Relaxed structures: P213 CoSi(111) on I4/mmm TiH2(101)

1 cell of CoSi(111) on 4 of TiH2(101), with [1-10] along [11-1]; the film is strained by +3.2% and −2.0% in the plane and −0.2% along its normal. The learned potential PET-MAD placed the film on the substrate, for up to three pairs of terminations. DFT then relaxed up to 6 Å on each side of the interface, with the rest of the substrate held and the rest of the film rigid, and the same atoms of each slab alone.

The interface (20 Co, 32 H, 20 Si and 16 Ti atoms), relaxed in r2SCAN+rVV10:
88
Lattice="6.1459 0 0 -2.8263 5.4575 0 0 0 35.84" pbc="T T F"
H 0.512 1.544 6.863
H 3.585 1.544 6.863
H -0.901 4.272 6.863
H 2.172 4.272 6.863
Ti -0.996 2.461 7.648
Ti 2.077 2.461 7.648
Ti -2.409 5.189 7.648
Ti 0.664 5.189 7.648
H 1.957 0.664 8.239
H 5.03 0.664 8.239
H 0.544 3.393 8.239
H 3.616 3.393 8.239
H -1.061 2.504 9.49
H 2.012 2.504 9.49
H -2.474 5.233 9.49
H 0.599 5.233 9.49
Ti 1.892 0.712 10.146
Ti 4.965 0.712 10.146
Ti 0.479 3.441 10.146
Ti 3.552 3.441 10.146
H 0.359 1.643 10.761
H 3.432 1.643 10.761
H -1.054 4.372 10.761
H 2.019 4.372 10.761
H 1.804 0.777 12.04
H 4.882 0.776 12.04
H 0.39 3.5 12.043
H 3.464 3.504 12.037
Ti 0.274 1.709 12.679
Ti 3.34 1.721 12.665
Ti -1.153 4.439 12.661
Ti 1.931 4.433 12.662
H -1.244 2.641 13.328
H 1.822 2.632 13.344
H -2.675 5.368 13.323
H 0.405 5.364 13.277
H 3.345 1.746 14.543
H 1.86 4.435 14.556
H -1.211 4.502 14.553
H 0.235 1.749 14.656
Ti 0.351 5.411 15.164
Ti 3.335 5.373 15.239
Ti 1.879 2.607 15.296
Ti -1.293 2.756 15.258
H 4.681 0.962 15.835
H 0.374 3.595 15.846
H 3.332 3.61 15.763
H 1.605 0.761 15.861
Co 1.597 0.071 17.324
Co 4.019 1.31 17.281
Co 0.919 4.048 17.298
Si 2.189 2.332 18.012
Si -1.273 3.35 17.986
Si 2.776 5.167 18.008
Co 0.13 1.772 18.766
Si 0.312 5.457 18.997
Co 3.877 2.188 19.755
Co 1.771 3.766 19.786
Co -1.897 4.904 19.777
Si 5.257 0.547 20.538
Si 1.654 1.569 20.526
Si -0.371 3.275 20.53
Co 0.302 5.422 21.259
Si 3.303 3.624 21.468
Co 0.721 0.35 22.281
Co 4.754 1.95 22.297
Co 1.103 3.091 22.289
Si 1.827 5.21 23.047
Si 2.61 1.46 23.054
Si -0.723 4.171 23.061
Co 3.29 3.604 23.757
Si 0.146 1.81 23.99
Co 1.597 0.121 24.801
Co 4.082 1.276 24.795
Co 0.891 3.998 24.778
Si 2.268 2.353 25.567
Si -1.328 3.393 25.558
Si 2.772 5.107 25.552
Co 0.134 1.787 26.261
Si 0.311 5.44 26.469
Co 3.927 2.254 27.347
Co 1.787 3.71 27.314
Co -1.962 4.921 27.31
Si 5.212 0.531 28.122
Si 1.689 1.554 28.096
Si -0.354 3.35 28.11
Co 0.3 5.434 28.593
Si 3.275 3.68 29.067

The strained slab of P213 CoSi(111) alone (20 Co and 20 Si atoms), relaxed in r2SCAN+rVV10:
40
Lattice="6.1459 0 0 -2.8263 5.4575 0 0 0 25.6" pbc="T T F"
Co 1.714 0.046 6.977
Co 4.045 1.174 6.969
Co 0.923 4.075 6.976
Si 2.238 2.336 7.405
Si -1.279 3.292 7.359
Si 2.867 5.088 7.409
Co 0.17 1.761 8.233
Si 0.35 5.426 8.592
Co 3.944 2.199 9.292
Co 1.803 3.681 9.331
Co -1.907 4.899 9.315
Si 1.689 1.531 10.049
Si -0.342 3.262 10.043
Si 5.277 0.529 10.055
Co 0.332 5.393 10.816
Si 3.334 3.603 11.004
Co 0.751 0.329 11.817
Co 4.782 1.922 11.832
Co 1.127 3.067 11.823
Si 2.638 1.436 12.592
Si -0.695 4.147 12.6
Si 1.855 5.186 12.585
Co 3.319 3.58 13.295
Si 0.175 1.786 13.528
Co 1.626 0.097 14.339
Co 4.11 1.252 14.333
Co 0.919 3.974 14.317
Si 2.297 2.329 15.106
Si -1.3 3.369 15.096
Si 2.801 5.083 15.09
Co 0.162 1.763 15.8
Si 0.339 5.416 16.008
Co -1.933 4.897 16.848
Co 3.955 2.23 16.885
Co 1.815 3.686 16.852
Si 1.718 1.53 17.634
Si -0.326 3.326 17.648
Si 5.241 0.507 17.66
Co 0.328 5.41 18.131
Si 3.303 3.657 18.605

The interface (20 Co, 32 H, 20 Si and 16 Ti atoms), relaxed in r2SCAN+rVV10:
88
Lattice="6.1459 0 0 -2.8263 5.4575 0 0 0 35.84" pbc="T T F"
H 0.512 1.544 6.937
H 3.585 1.544 6.937
H -0.901 4.272 6.937
H 2.172 4.272 6.937
Ti -0.996 2.461 7.721
Ti 2.077 2.461 7.721
Ti -2.409 5.189 7.721
Ti 0.664 5.189 7.721
H 1.957 0.664 8.312
H 5.03 0.664 8.312
H 0.544 3.393 8.312
H 3.616 3.393 8.312
H -1.061 2.504 9.563
H 2.012 2.504 9.563
H -2.474 5.233 9.563
H 0.599 5.233 9.563
Ti 1.892 0.712 10.219
Ti 4.965 0.712 10.219
Ti 0.479 3.441 10.219
Ti 3.552 3.441 10.219
H 0.359 1.643 10.835
H 3.432 1.643 10.835
H -1.054 4.372 10.835
H 2.019 4.372 10.835
H 1.804 0.764 12.113
H 4.874 0.779 12.119
H 0.381 3.506 12.097
H 3.466 3.507 12.116
Ti 0.246 1.7 12.736
Ti 3.357 1.709 12.734
Ti 1.923 4.467 12.721
Ti -1.158 4.433 12.767
H 1.837 2.632 13.261
H -1.28 2.609 13.442
H -2.675 5.36 13.426
H 0.407 5.406 13.402
H 0.255 3.597 14.384
H 1.931 4.561 14.633
H 0.191 1.635 14.674
H 3.365 1.757 14.69
H -1.213 4.475 14.711
Ti 1.769 2.703 15.086
Ti 3.143 0.005 15.333
Ti -2.666 5.33 15.411
Ti -1.234 2.651 15.476
H 3.305 3.503 15.809
H 1.658 1.038 16.032
H 4.754 0.789 16.102
Si 0.644 3.774 17.051
Co 5.051 0.173 17.624
Co 1.244 1.617 17.552
Co -1.506 4.378 17.651
Si 2.727 3.321 18.335
Si 2.979 0.508 18.392
Si -0.919 2.299 18.389
Si 0.487 0.24 19.323
Co 0.64 3.867 19.251
Co 2.099 1.909 20.107
Co 4.471 0.773 20.153
Co -1.802 3.494 20.158
Si 0.005 2.376 20.941
Si 2.219 4.095 20.934
Si -0.256 5.142 20.938
Co 0.475 0.233 21.611
Si 3.644 2.066 21.847
Co 1.485 2.573 22.691
Co -0.894 3.741 22.673
Co 1.374 5.321 22.68
Si 2.047 0.456 23.444
Si -0.408 1.485 23.436
Si 3.161 4.201 23.451
Co 3.637 2.046 24.126
Si 0.666 3.887 24.382
Co 5.092 0.096 25.158
Co 1.201 1.68 25.172
Co -1.502 4.399 25.182
Si 3 0.573 25.97
Si -0.945 2.272 25.965
Si 2.757 3.294 25.969
Co 0.65 3.869 26.636
Si 0.499 0.247 26.861
Co 4.453 0.741 27.671
Co 2.104 1.959 27.683
Co -1.741 3.485 27.669
Si -0.034 2.308 28.488
Si 2.302 4.106 28.467
Si -0.256 5.186 28.462
Co 0.498 0.22 28.988

The strained slab of P213 CoSi(111) alone (20 Co and 20 Si atoms), relaxed in r2SCAN+rVV10:
40
Lattice="6.1459 0 0 -2.8263 5.4575 0 0 0 25.6" pbc="T T F"
Si 0.675 3.862 6.721
Co 5.143 0.044 7.572
Co 1.172 1.656 7.578
Co -1.492 4.41 7.607
Si 3.027 0.523 8.1
Si -0.965 2.275 8.108
Si 2.726 3.262 8.075
Co 0.639 3.823 9.016
Si 0.506 0.248 9.226
Co 4.456 0.741 9.99
Co 2.119 1.933 9.964
Co -1.768 3.472 9.986
Si 2.226 4.085 10.745
Si -0.243 5.113 10.746
Si 0.012 2.355 10.757
Co 0.484 0.211 11.465
Si 3.657 2.046 11.677
Co 1.49 2.553 12.521
Co -0.888 3.721 12.503
Co 1.38 5.301 12.509
Si 2.052 0.436 13.273
Si -0.403 1.465 13.266
Si 3.167 4.181 13.281
Co 3.642 2.026 13.956
Si 0.671 3.867 14.211
Co 5.097 0.076 14.988
Co 1.207 1.66 15.001
Co -1.496 4.38 15.011
Si 3.006 0.553 15.799
Si -0.94 2.252 15.794
Si 2.763 3.274 15.798
Co 0.656 3.849 16.465
Si 0.505 0.227 16.691
Co 4.458 0.721 17.501
Co 2.109 1.939 17.513
Co -1.736 3.465 17.498
Si -0.028 2.288 18.317
Si 2.307 4.086 18.296
Si -0.251 5.166 18.292
Co 0.503 0.2 18.818
